Relaxed structures from a DFT study of these cases:
- tetrakis(dimethylamido)titanium adsorbed on a full inhibitor layer of aniline (bound by aniline → C6H6N* + ½ H2; 1.9 per nm²) on bare Ru(0001)
- the reaction Ti(NMe2)4 → C8H23N4Ti* + H* (by C-H scission; Ti(NMe2)4 = tetrakis(dimethylamido)titanium) at a full inhibitor layer of aniline (bound by aniline → C6H6N* + ½ H2; 1.9 per nm²) on bare Ru(0001)
- the reaction [C6H5N]H* + Ti(NMe2)4 → [C6H5N]Ti(NMe2)3* + HNMe2 (Ti(NMe2)4 = tetrakis(dimethylamido)titanium) at a full inhibitor layer of aniline (bound by aniline → C6H6N* + ½ H2; 1.9 per nm²) on bare Ru(0001)
- the reaction Ti(NMe2)4 → Ti(NMe2)3* + NMe2* (Ti(NMe2)4 = tetrakis(dimethylamido)titanium) at a full inhibitor layer of aniline (bound by aniline → C6H6N* + ½ H2; 1.9 per nm²) on bare Ru(0001)
- tetrakis(dimethylamido)titanium adsorbed on a full inhibitor layer of aniline (bound by aniline → C6H6N* + ½ H2; 1.9 per nm²), less one molecule per cell, on bare Ru(0001)
- the reaction Ti(NMe2)4 → C8H23N4Ti* + H* (by C-H scission; Ti(NMe2)4 = tetrakis(dimethylamido)titanium) at a full inhibitor layer of aniline (bound by aniline → C6H6N* + ½ H2; 1.9 per nm²), less one molecule per cell, on bare Ru(0001)

They can include metastable forms and reference structures, such as a clean host or a free molecule. Learned potentials proposed many of the starting structures, and made any amorphous part.

A slab (C26H42N7Ru100Ti), relaxed in r2SCAN+rVV10 with the first 50 atoms held:
176
Lattice="13.485 0 0 -6.7425 11.6784 0 0 0 27.5" pbc="T T F"
Ru 0 1.557 6
Ru 2.697 1.557 6
Ru 5.394 1.557 6
Ru 8.091 1.557 6
Ru 10.788 1.557 6
Ru -1.349 3.893 6
Ru 1.348 3.893 6
Ru 4.045 3.893 6
Ru 6.742 3.893 6
Ru 9.439 3.893 6
Ru -2.697 6.229 6
Ru 0 6.229 6
Ru 2.697 6.229 6
Ru 5.394 6.229 6
Ru 8.091 6.229 6
Ru -4.046 8.564 6
Ru -1.349 8.564 6
Ru 1.348 8.564 6
Ru 4.045 8.564 6
Ru 6.742 8.564 6
Ru -5.394 10.9 6
Ru -2.697 10.9 6
Ru 0 10.9 6
Ru 2.697 10.9 6
Ru 5.394 10.9 6
Ru 1.348 0.779 8.126
Ru 4.045 0.779 8.126
Ru 6.742 0.779 8.126
Ru 9.439 0.779 8.126
Ru 12.136 0.779 8.126
Ru 0 3.114 8.126
Ru 2.697 3.114 8.126
Ru 5.394 3.114 8.126
Ru 8.091 3.114 8.126
Ru 10.788 3.114 8.126
Ru -1.349 5.45 8.126
Ru 1.348 5.45 8.126
Ru 4.045 5.45 8.126
Ru 6.742 5.45 8.126
Ru 9.439 5.45 8.126
Ru -2.697 7.786 8.126
Ru 0 7.786 8.126
Ru 2.697 7.786 8.126
Ru 5.394 7.786 8.126
Ru 8.091 7.786 8.126
Ru -4.046 10.121 8.126
Ru -1.349 10.121 8.126
Ru 1.348 10.121 8.126
Ru 4.045 10.121 8.126
Ru 6.742 10.121 8.126
Ru 2.685 1.561 10.244
Ru -1.342 3.894 10.238
Ru 4.05 3.89 10.242
Ru 6.745 3.879 10.242
Ru 9.436 3.895 10.247
Ru 5.397 6.223 10.219
Ru -1.347 8.555 10.238
Ru 4.036 8.563 10.25
Ru -2.694 10.903 10.225
Ru 2.702 10.891 10.247
Ru 5.386 10.907 10.242
Ru 5.394 1.547 10.265
Ru -0.012 1.562 10.27
Ru 8.086 1.554 10.253
Ru 10.805 1.558 10.256
Ru 1.335 3.9 10.256
Ru -2.703 6.232 10.259
Ru -0.001 6.213 10.26
Ru 2.694 6.231 10.259
Ru 8.087 6.23 10.272
Ru -4.045 8.563 10.262
Ru 1.348 8.566 10.256
Ru 6.742 8.555 10.25
Ru -5.382 10.911 10.251
Ru -0.003 10.91 10.264
Ru 1.357 0.791 12.293
Ru 4.02 0.832 12.331
Ru 9.406 0.782 12.26
Ru 2.702 3.121 12.267
Ru 5.407 3.121 12.292
Ru 8.112 3.091 12.269
Ru 10.771 3.11 12.319
Ru 4.048 5.439 12.319
Ru 6.782 5.388 12.345
Ru 9.458 5.449 12.289
Ru -2.69 7.797 12.289
Ru 0.034 7.807 12.273
Ru 2.661 7.835 12.298
Ru 5.392 7.787 12.288
Ru -4.045 10.127 12.319
Ru -1.31 10.09 12.326
Ru 1.383 10.087 12.284
Ru 6.763 10.13 12.258
Ru 12.111 0.694 12.351
Ru 6.769 0.797 12.373
Ru 0.026 3.089 12.374
Ru -1.378 5.515 12.37
Ru 1.375 5.483 12.355
Ru 8.095 7.786 12.357
Ru 4.072 10.156 12.361
N 4.749 11.227 14.104
C 2.939 0.057 14.424
H 9.638 0.536 14.446
C 5.666 4.647 14.394
C -2.376 4.871 14.395
C 4.268 6.668 14.416
C 6.758 6.889 14.439
C 5.444 7.505 14.409
C -2.645 9.571 14.425
H 6.591 10.147 14.388
C 5.433 0.002 14.455
N 6.606 0.694 14.527
C 4.193 0.756 14.466
C -1.07 2.743 14.49
H 10.197 2.851 14.477
C 0.154 3.47 14.502
C 0.125 4.923 14.468
C 4.358 5.251 14.467
C 6.856 5.448 14.485
C -1.147 5.62 14.487
N 1.308 5.577 14.524
N 7.86 7.699 14.508
C -1.367 10.229 14.474
C -3.874 10.303 14.476
C 11.135 3.421 14.586
H 10.166 5.388 14.61
H 2.042 0.615 14.702
H 5.755 3.587 14.653
H 1.137 6.571 14.69
H 3.332 7.129 14.72
H -2.683 8.513 14.693
H 7.361 0.045 14.759
H 12.451 1.708 14.791
H 3.511 4.688 14.839
H 8.664 7.133 14.782
H 4.234 1.755 14.887
H 1.055 3.023 14.912
H 7.775 5.007 14.86
H -1.147 6.635 14.871
H 5.359 8.473 14.876
H -0.51 9.697 14.877
H -4.756 9.8 14.855
C 5.857 10.77 14.933
C 10.457 0.047 15.003
H 6.414 11.616 15.366
H 3.264 10.901 15.575
H 10.861 0.781 15.717
H 7.524 2.899 15.764
H 5.505 10.15 15.772
H 8.947 1.943 16.144
H -3.226 6.704 16.412
C 8.241 2.668 16.559
Ti 10.791 3.87 16.78
H -1.68 7.402 16.933
N 8.933 3.85 17.051
H 7.213 5.069 17.132
H -0.18 1.381 17.241
H -0.065 3.145 17.191
C -2.52 6.763 17.245
H 7.691 2.167 17.367
C -0.518 2.307 17.73
N 11.521 2.408 17.736
N -2.074 5.449 17.657
C 8.053 4.752 17.763
H 11.169 0.361 18.106
H 8.598 5.638 18.089
H -3.033 7.281 18.068
H 9.813 1.448 18.472
C 10.898 1.352 18.499
H -0.257 6.088 18.521
H 7.633 4.259 18.649
H -0.116 2.311 18.753
C -1.172 5.537 18.785
H -0.888 4.545 19.132
H 11.219 1.385 19.55
H -1.642 6.068 19.624

A slab (C26H42N7Ru100Ti), relaxed in r2SCAN+rVV10 with the first 50 atoms held:
176
Lattice="13.485 0 0 -6.7425 11.6784 0 0 0 27.5" pbc="T T F"
Ru 0 1.557 6
Ru 2.697 1.557 6
Ru 5.394 1.557 6
Ru 8.091 1.557 6
Ru 10.788 1.557 6
Ru -1.349 3.893 6
Ru 1.348 3.893 6
Ru 4.045 3.893 6
Ru 6.742 3.893 6
Ru 9.439 3.893 6
Ru -2.697 6.229 6
Ru 0 6.229 6
Ru 2.697 6.229 6
Ru 5.394 6.229 6
Ru 8.091 6.229 6
Ru -4.046 8.564 6
Ru -1.349 8.564 6
Ru 1.348 8.564 6
Ru 4.045 8.564 6
Ru 6.742 8.564 6
Ru -5.394 10.9 6
Ru -2.697 10.9 6
Ru 0 10.9 6
Ru 2.697 10.9 6
Ru 5.394 10.9 6
Ru 1.348 0.779 8.126
Ru 4.045 0.779 8.126
Ru 6.742 0.779 8.126
Ru 9.439 0.779 8.126
Ru 12.136 0.779 8.126
Ru 0 3.114 8.126
Ru 2.697 3.114 8.126
Ru 5.394 3.114 8.126
Ru 8.091 3.114 8.126
Ru 10.788 3.114 8.126
Ru -1.349 5.45 8.126
Ru 1.348 5.45 8.126
Ru 4.045 5.45 8.126
Ru 6.742 5.45 8.126
Ru 9.439 5.45 8.126
Ru -2.697 7.786 8.126
Ru 0 7.786 8.126
Ru 2.697 7.786 8.126
Ru 5.394 7.786 8.126
Ru 8.091 7.786 8.126
Ru -4.046 10.121 8.126
Ru -1.349 10.121 8.126
Ru 1.348 10.121 8.126
Ru 4.045 10.121 8.126
Ru 6.742 10.121 8.126
Ru 2.691 1.561 10.235
Ru 8.093 1.552 10.243
Ru -1.348 3.893 10.227
Ru 1.347 3.901 10.249
Ru 9.437 3.896 10.245
Ru 5.395 6.226 10.222
Ru -1.346 8.552 10.233
Ru 4.04 8.565 10.243
Ru 6.745 8.562 10.246
Ru -2.699 10.911 10.221
Ru 5.409 1.543 10.282
Ru -0.002 1.555 10.254
Ru 10.799 1.553 10.253
Ru 4.054 3.886 10.25
Ru 6.741 3.876 10.251
Ru -2.708 6.229 10.259
Ru 0.005 6.215 10.267
Ru 2.697 6.233 10.262
Ru 8.082 6.23 10.273
Ru -4.048 8.56 10.256
Ru 1.353 8.566 10.261
Ru -5.391 10.903 10.251
Ru 0.006 10.922 10.257
Ru 2.698 10.909 10.257
Ru 5.4 10.901 10.261
Ru 12.149 0.726 12.308
Ru 1.354 0.775 12.293
Ru 4.023 0.819 12.349
Ru 9.448 0.765 12.284
Ru 0.034 3.087 12.329
Ru 2.706 3.114 12.27
Ru 5.419 3.103 12.306
Ru 8.098 3.075 12.276
Ru 10.776 3.104 12.329
Ru 4.053 5.43 12.319
Ru 6.774 5.4 12.334
Ru 9.44 5.442 12.295
Ru -1.369 5.499 12.339
Ru -2.692 7.79 12.284
Ru 0.027 7.802 12.276
Ru 2.665 7.831 12.301
Ru 5.383 7.823 12.311
Ru 8.097 7.79 12.347
Ru -4.046 10.113 12.327
Ru -1.331 10.086 12.272
Ru 1.378 10.104 12.297
Ru 4.042 10.159 12.294
Ru 6.724 10.159 12.282
Ru 1.369 5.471 12.358
Ru 6.822 0.77 12.489
C 2.944 0.174 14.441
C -1.153 2.598 14.422
C -2.45 4.693 14.434
C 5.555 4.828 14.43
C 4.295 6.937 14.41
C 6.783 6.996 14.437
C 5.515 7.696 14.443
C -2.905 9.566 14.394
C -1.552 10.081 14.393
C -1.322 11.511 14.41
N 6.699 0.334 14.509
C 4.267 0.724 14.467
C 0.075 3.332 14.463
C 11.057 3.258 14.462
C 0.037 4.784 14.453
C -1.243 5.462 14.492
N 1.218 5.454 14.505
C 4.292 5.506 14.471
C 6.791 5.55 14.478
N 7.934 7.725 14.486
C -4.031 10.432 14.478
H 2.119 0.818 14.748
H 12.364 1.542 14.69
H 5.579 3.77 14.703
H 10.104 5.183 14.723
H 1.046 6.433 14.741
H 3.372 7.452 14.685
H -3.045 8.529 14.702
H 3.407 5.008 14.849
H 8.701 7.11 14.761
H -0.774 9.459 14.818
H 3.143 10.002 14.766
H 9.877 0.684 14.917
H 4.434 1.704 14.898
H 10.206 2.746 14.888
H 0.965 2.88 14.886
H 7.679 5.066 14.867
H -1.267 6.473 14.892
H 5.517 8.694 14.865
H -4.967 10.04 14.855
H 7.868 2.782 15.318
H 1.181 8.963 15.274
H 4.705 10.641 15.327
C 3.642 10.533 15.585
N 9.759 0.163 15.795
Ti 7.343 0.145 16.365
C 7.904 3.023 16.39
C 1.121 8.808 16.358
H 3.549 9.947 16.5
H 8.857 3.549 16.592
H 7.103 3.751 16.598
H 0.246 8.161 16.564
H 11.581 0.771 16.725
H 2.008 8.22 16.652
C 10.496 0.839 16.874
H 10.209 1.883 16.951
N 1.044 10.056 17.072
H -2.883 10.578 17.094
H 3.81 1.235 17.177
N 7.749 1.84 17.192
N 5.59 0.098 17.269
H 5.306 2.182 17.301
H -1.37 9.688 17.328
C 4.815 1.266 17.629
C -1.909 10.592 17.608
H 10.25 0.348 17.819
C 1.117 9.842 18.498
C 7.77 2.142 18.599
H 4.663 1.326 18.719
H -2.123 10.548 18.688
H 2.089 9.413 18.79
H 8.763 2.494 18.925
H 7.051 2.935 18.855
H 0.34 9.146 18.854
H 0.989 10.781 19.04
H 7.513 1.261 19.189

A slab (C24H35N6Ru100Ti), relaxed in r2SCAN+rVV10 with the first 50 atoms held:
166
Lattice="13.485 0 0 -6.7425 11.6784 0 0 0 27.5" pbc="T T F"
Ru 0 1.557 6
Ru 2.697 1.557 6
Ru 5.394 1.557 6
Ru 8.091 1.557 6
Ru 10.788 1.557 6
Ru -1.349 3.893 6
Ru 1.348 3.893 6
Ru 4.045 3.893 6
Ru 6.742 3.893 6
Ru 9.439 3.893 6
Ru -2.697 6.229 6
Ru 0 6.229 6
Ru 2.697 6.229 6
Ru 5.394 6.229 6
Ru 8.091 6.229 6
Ru -4.046 8.564 6
Ru -1.349 8.564 6
Ru 1.348 8.564 6
Ru 4.045 8.564 6
Ru 6.742 8.564 6
Ru -5.394 10.9 6
Ru -2.697 10.9 6
Ru 0 10.9 6
Ru 2.697 10.9 6
Ru 5.394 10.9 6
Ru 1.348 0.779 8.126
Ru 4.045 0.779 8.126
Ru 6.742 0.779 8.126
Ru 9.439 0.779 8.126
Ru 12.136 0.779 8.126
Ru 0 3.114 8.126
Ru 2.697 3.114 8.126
Ru 5.394 3.114 8.126
Ru 8.091 3.114 8.126
Ru 10.788 3.114 8.126
Ru -1.349 5.45 8.126
Ru 1.348 5.45 8.126
Ru 4.045 5.45 8.126
Ru 6.742 5.45 8.126
Ru 9.439 5.45 8.126
Ru -2.697 7.786 8.126
Ru 0 7.786 8.126
Ru 2.697 7.786 8.126
Ru 5.394 7.786 8.126
Ru 8.091 7.786 8.126
Ru -4.046 10.121 8.126
Ru -1.349 10.121 8.126
Ru 1.348 10.121 8.126
Ru 4.045 10.121 8.126
Ru 6.742 10.121 8.126
Ru -0.006 1.552 10.248
Ru 2.688 1.562 10.235
Ru 8.099 1.551 10.248
Ru -1.349 3.893 10.226
Ru 1.348 3.903 10.244
Ru 4.056 3.89 10.25
Ru 6.743 3.877 10.25
Ru 9.438 3.898 10.242
Ru 5.395 6.227 10.222
Ru -1.347 8.556 10.239
Ru 4.039 8.565 10.246
Ru 6.745 8.562 10.245
Ru -2.697 10.903 10.217
Ru 5.41 1.543 10.275
Ru 10.797 1.553 10.256
Ru -2.706 6.229 10.261
Ru 0.005 6.218 10.267
Ru 2.696 6.234 10.261
Ru 8.082 6.229 10.273
Ru -4.045 8.558 10.259
Ru 1.35 8.571 10.261
Ru -5.393 10.902 10.251
Ru 0.005 10.915 10.267
Ru 2.696 10.913 10.264
Ru 5.398 10.9 10.26
Ru 12.151 0.728 12.308
Ru 1.352 0.764 12.302
Ru 4.016 0.826 12.304
Ru 9.44 0.764 12.302
Ru 0.04 3.074 12.325
Ru 2.703 3.123 12.264
Ru 5.415 3.111 12.299
Ru 8.108 3.082 12.276
Ru 10.78 3.103 12.334
Ru 4.053 5.433 12.319
Ru 6.777 5.393 12.34
Ru 9.441 5.442 12.29
Ru -1.358 5.487 12.328
Ru -2.689 7.782 12.288
Ru 0.021 7.809 12.279
Ru 2.663 7.832 12.296
Ru 5.39 7.817 12.31
Ru 8.103 7.78 12.346
Ru -4.06 10.104 12.331
Ru -1.343 10.096 12.295
Ru 1.383 10.111 12.307
Ru 4.04 10.152 12.307
Ru 6.719 10.153 12.281
Ru 1.368 5.476 12.358
Ru 6.786 0.78 12.455
C 2.719 0.133 14.393
C 3.998 0.792 14.434
C -1.052 2.517 14.407
C -2.424 4.557 14.447
C 0.059 4.743 14.445
C 5.588 4.79 14.427
C 4.33 6.899 14.414
C 6.812 6.96 14.434
C 5.548 7.662 14.437
C -2.938 9.607 14.427
C -1.629 10.224 14.414
C -1.533 11.676 14.386
N 6.425 0.607 14.489
C 11.133 3.13 14.468
C 0.148 3.295 14.455
C -1.245 5.375 14.481
N 1.219 5.449 14.502
C 4.325 5.47 14.469
C 6.819 5.519 14.485
N 7.964 7.686 14.484
H 3.799 9.827 14.528
C -4.127 10.384 14.487
H 1.837 0.713 14.679
H 12.496 1.461 14.679
H 5.616 3.731 14.7
H 10.117 5.024 14.724
H 1.014 6.418 14.745
H 8.734 7.068 14.746
H 3.412 7.408 14.695
H -3.001 8.564 14.735
H 4.072 1.796 14.841
H -5.042 9.919 14.832
H 10.319 2.537 14.875
H 1.061 2.878 14.87
H 3.439 4.975 14.852
H 7.71 5.047 14.877
H -1.307 6.378 14.895
H 1.558 8.358 14.903
H 5.557 8.657 14.864
H -0.808 9.695 14.884
H 7.873 3.053 14.973
C 3.525 10.25 15.532
H 3.903 11.275 15.536
Ti 7.817 0.171 15.722
N 2.109 10.213 15.741
C 1.587 8.877 15.881
C 8.264 3 15.999
H 9 3.807 16.133
N 8.87 1.709 16.211
H 0.569 8.902 16.277
H 4.067 9.657 16.286
H 2.203 8.277 16.568
H 7.434 3.209 16.695
H 5.382 1.333 16.787
N 0.03 11.52 17.303
C 9.639 1.662 17.438
H 10.515 2.326 17.376
C 5.6 0.641 17.601
H 10.002 0.649 17.629
H 4.711 0.009 17.754
H 1.297 10.129 18.232
H 9.045 1.976 18.31
C 0.398 10.707 18.442
H 5.741 1.231 18.519
H -0.409 10.009 18.711
H 0.592 11.326 19.331

A slab (C20H36N6Ru100Ti), relaxed in r2SCAN+rVV10 with the first 50 atoms held:
163
Lattice="13.485 0 0 -6.7425 11.6784 0 0 0 27.5" pbc="T T F"
Ru 0 1.557 6
Ru 2.697 1.557 6
Ru 5.394 1.557 6
Ru 8.091 1.557 6
Ru 10.788 1.557 6
Ru -1.349 3.893 6
Ru 1.348 3.893 6
Ru 4.045 3.893 6
Ru 6.742 3.893 6
Ru 9.439 3.893 6
Ru -2.697 6.229 6
Ru 0 6.229 6
Ru 2.697 6.229 6
Ru 5.394 6.229 6
Ru 8.091 6.229 6
Ru -4.046 8.564 6
Ru -1.349 8.564 6
Ru 1.348 8.564 6
Ru 4.045 8.564 6
Ru 6.742 8.564 6
Ru -5.394 10.9 6
Ru -2.697 10.9 6
Ru 0 10.9 6
Ru 2.697 10.9 6
Ru 5.394 10.9 6
Ru 1.348 0.779 8.126
Ru 4.045 0.779 8.126
Ru 6.742 0.779 8.126
Ru 9.439 0.779 8.126
Ru 12.136 0.779 8.126
Ru 0 3.114 8.126
Ru 2.697 3.114 8.126
Ru 5.394 3.114 8.126
Ru 8.091 3.114 8.126
Ru 10.788 3.114 8.126
Ru -1.349 5.45 8.126
Ru 1.348 5.45 8.126
Ru 4.045 5.45 8.126
Ru 6.742 5.45 8.126
Ru 9.439 5.45 8.126
Ru -2.697 7.786 8.126
Ru 0 7.786 8.126
Ru 2.697 7.786 8.126
Ru 5.394 7.786 8.126
Ru 8.091 7.786 8.126
Ru -4.046 10.121 8.126
Ru -1.349 10.121 8.126
Ru 1.348 10.121 8.126
Ru 4.045 10.121 8.126
Ru 6.742 10.121 8.126
Ru 2.683 1.561 10.242
Ru 8.093 1.55 10.246
Ru 1.34 3.888 10.233
Ru 9.453 3.898 10.239
Ru 0.003 6.222 10.243
Ru 5.394 6.226 10.226
Ru -1.349 8.558 10.24
Ru 1.351 8.564 10.238
Ru -5.393 10.91 10.243
Ru -2.694 10.904 10.229
Ru 2.7 10.908 10.241
Ru 5.398 10.915 10.243
Ru -0.019 1.573 10.285
Ru 5.393 1.551 10.263
Ru 10.808 1.57 10.261
Ru -1.34 3.874 10.265
Ru 4.051 3.89 10.258
Ru 6.738 3.886 10.259
Ru -2.697 6.228 10.257
Ru 2.703 6.232 10.261
Ru 8.083 6.234 10.272
Ru -4.046 8.565 10.261
Ru 4.041 8.561 10.251
Ru 6.742 8.561 10.257
Ru -0.006 10.904 10.252
Ru 9.439 0.747 12.253
Ru 1.353 0.796 12.274
Ru 6.798 0.777 12.347
Ru 2.693 3.115 12.268
Ru 5.392 3.113 12.299
Ru 8.105 3.104 12.262
Ru 4.031 5.436 12.342
Ru -1.351 5.497 12.269
Ru 1.342 5.466 12.276
Ru 9.469 5.472 12.273
Ru -2.66 7.736 12.299
Ru 0.031 7.754 12.272
Ru 2.647 7.817 12.305
Ru 5.382 7.821 12.314
Ru -4.042 10.137 12.313
Ru -1.305 10.063 12.329
Ru 1.391 10.096 12.266
Ru 4.028 10.124 12.27
Ru 6.747 10.137 12.267
Ru 4.03 0.815 12.353
Ru 10.755 3.161 12.446
Ru 6.772 5.41 12.353
Ru 8.099 7.802 12.362
Ru 12.129 0.732 12.455
Ru 0.034 3.13 12.508
H 8.193 3.191 14.335
C 5.56 4.811 14.433
H 1.335 5.402 14.442
C 4.25 6.894 14.42
C 6.743 7.007 14.442
C 5.458 7.677 14.441
C -2.458 9.5 14.4
C -3.576 11.676 14.444
N 6.813 0.601 14.505
C 4.414 0.684 14.472
H 2.388 2.862 14.521
C 4.28 5.466 14.487
C 6.781 5.561 14.497
N 7.873 7.773 14.503
C -1.181 10.149 14.477
C -3.686 10.245 14.451
H 4.139 10.269 14.514
C -1.101 11.595 14.45
N 12.076 0.346 14.602
H 9.011 1.642 14.608
N 10.318 3.303 14.579
H -0.431 5.494 14.552
H -2.496 8.436 14.649
N 0.355 3.518 14.65
H 5.608 3.758 14.721
H 9.706 5.331 14.704
H 3.324 7.397 14.704
H 6.605 10.319 14.709
H 0.828 11.616 14.683
H 9.984 0.066 14.848
H 0.664 0.198 14.827
H 2.312 0.568 14.757
Ti -1.368 2.393 14.763
H 8.66 7.196 14.797
H -0.319 9.596 14.837
H 4.474 1.676 14.908
C 9.04 2.693 14.882
C 0.434 4.945 14.926
H 3.446 4.938 14.931
H 7.656 5.104 14.939
H 5.432 8.653 14.906
H -4.563 9.765 14.874
C 4.187 11.244 15.049
C 6.512 11.343 15.121
C 1.54 2.896 15.238
C 10.364 4.613 15.225
H -2.124 5.042 15.19
H 1.327 1.878 15.56
H 8.769 2.794 15.942
H 0.549 5.154 16.001
H 1.883 3.447 16.12
H 4.259 11.01 16.12
H 6.473 11.263 16.217
H 10.05 4.533 16.275
H 10.315 1.345 16.741
N -1.369 2.458 16.744
H 0.28 3.648 17.292
C 11.009 1.823 17.431
C -0.562 3.127 17.735
H 10.431 2.551 18.023
H 11.357 1.051 18.137
H -1.152 3.868 18.3
H -0.161 2.418 18.478

A slab (C20H36N6Ru100Ti), relaxed in r2SCAN+rVV10 with the first 50 atoms held:
163
Lattice="13.485 0 0 -6.7425 11.6784 0 0 0 27.5" pbc="T T F"
Ru 0 1.557 6
Ru 2.697 1.557 6
Ru 5.394 1.557 6
Ru 8.091 1.557 6
Ru 10.788 1.557 6
Ru -1.349 3.893 6
Ru 1.348 3.893 6
Ru 4.045 3.893 6
Ru 6.742 3.893 6
Ru 9.439 3.893 6
Ru -2.697 6.229 6
Ru 0 6.229 6
Ru 2.697 6.229 6
Ru 5.394 6.229 6
Ru 8.091 6.229 6
Ru -4.046 8.564 6
Ru -1.349 8.564 6
Ru 1.348 8.564 6
Ru 4.045 8.564 6
Ru 6.742 8.564 6
Ru -5.394 10.9 6
Ru -2.697 10.9 6
Ru 0 10.9 6
Ru 2.697 10.9 6
Ru 5.394 10.9 6
Ru 1.348 0.779 8.126
Ru 4.045 0.779 8.126
Ru 6.742 0.779 8.126
Ru 9.439 0.779 8.126
Ru 12.136 0.779 8.126
Ru 0 3.114 8.126
Ru 2.697 3.114 8.126
Ru 5.394 3.114 8.126
Ru 8.091 3.114 8.126
Ru 10.788 3.114 8.126
Ru -1.349 5.45 8.126
Ru 1.348 5.45 8.126
Ru 4.045 5.45 8.126
Ru 6.742 5.45 8.126
Ru 9.439 5.45 8.126
Ru -2.697 7.786 8.126
Ru 0 7.786 8.126
Ru 2.697 7.786 8.126
Ru 5.394 7.786 8.126
Ru 8.091 7.786 8.126
Ru -4.046 10.121 8.126
Ru -1.349 10.121 8.126
Ru 1.348 10.121 8.126
Ru 4.045 10.121 8.126
Ru 6.742 10.121 8.126
Ru 2.684 1.557 10.24
Ru 8.093 1.552 10.246
Ru 1.347 3.9 10.236
Ru 9.451 3.898 10.237
Ru 2.706 6.234 10.232
Ru 5.395 6.227 10.223
Ru -1.355 8.556 10.235
Ru 1.354 8.557 10.245
Ru 4.048 8.565 10.244
Ru -5.393 10.907 10.248
Ru -2.695 10.904 10.227
Ru -0.01 10.909 10.249
Ru 2.701 10.914 10.239
Ru 5.397 10.91 10.242
Ru -0.02 1.553 10.278
Ru 5.391 1.55 10.26
Ru 10.807 1.568 10.262
Ru -1.35 3.881 10.252
Ru 4.047 3.893 10.254
Ru 6.736 3.887 10.255
Ru -2.702 6.226 10.268
Ru 0.017 6.218 10.258
Ru 8.082 6.231 10.275
Ru -4.042 8.56 10.263
Ru 6.743 8.561 10.257
Ru 1.356 0.786 12.276
Ru 6.79 0.783 12.347
Ru 9.437 0.751 12.254
Ru 2.697 3.123 12.268
Ru 5.391 3.112 12.294
Ru 8.091 3.107 12.259
Ru 4.027 5.432 12.332
Ru -1.333 5.496 12.305
Ru 9.458 5.464 12.279
Ru -2.672 7.741 12.296
Ru 0.012 7.8 12.288
Ru 2.669 7.835 12.314
Ru 5.381 7.821 12.318
Ru -4.04 10.13 12.318
Ru -1.31 10.075 12.32
Ru 1.386 10.113 12.262
Ru 4.018 10.124 12.269
Ru 6.746 10.134 12.269
Ru 4.023 0.819 12.353
Ru 0.025 3.073 12.375
Ru 10.731 3.151 12.444
Ru 1.293 5.419 12.377
Ru 6.767 5.409 12.351
Ru 8.102 7.797 12.363
Ru 12.125 0.719 12.477
H 1.351 7.064 13.344
C 0.276 4.95 14.205
H -0.766 5.38 14.259
C 3.132 0.064 14.44
C 5.519 4.842 14.44
C 4.274 6.961 14.42
C 6.767 7.001 14.446
C 5.501 7.704 14.448
C -2.533 9.544 14.416
C -1.136 11.612 14.448
N 6.791 0.597 14.501
C 4.394 0.723 14.473
H 2.332 3.065 14.509
H 8.162 3.068 14.468
N 0.247 3.531 14.483
C 4.259 5.529 14.477
C 6.763 5.554 14.499
N 7.91 7.744 14.506
C -1.242 10.167 14.47
H 4.153 10.23 14.483
C -3.742 10.31 14.463
N 12.05 0.334 14.646
H 9.064 1.561 14.565
N 10.287 3.28 14.569
H 2.286 0.658 14.744
Ti 12.073 2.381 14.726
H 5.537 3.787 14.723
H 9.671 5.307 14.693
H 3.365 7.489 14.707
H -2.591 8.482 14.668
H 6.685 10.39 14.734
H 0.794 11.601 14.684
H 8.69 7.151 14.787
H -0.393 9.599 14.84
H 0.634 0.316 14.94
H 4.473 1.717 14.901
C 9.061 2.588 14.924
H 3.399 5.032 14.908
H 7.624 5.066 14.936
H 5.507 8.686 14.901
H -4.627 9.842 14.88
H 3.226 11.665 14.912
H 0.815 5.514 14.984
C 4.187 11.18 15.064
C 1.448 3.106 15.183
C 10.29 4.577 15.244
C 6.512 11.388 15.179
H -2.197 5.006 15.299
H 1.307 2.119 15.623
H 8.886 2.591 16.009
H 1.686 3.801 15.997
H 4.283 10.885 16.119
H 9.904 4.475 16.266
H 6.443 11.267 16.269
N -1.32 2.566 16.693
H -0.249 4.38 16.795
H 10.794 1.001 17.042
C -0.748 3.662 17.444
C 11.356 1.76 17.583
H -1.523 4.21 18.004
H 10.626 2.377 18.133
H -0.017 3.309 18.189
H 11.967 1.247 18.343
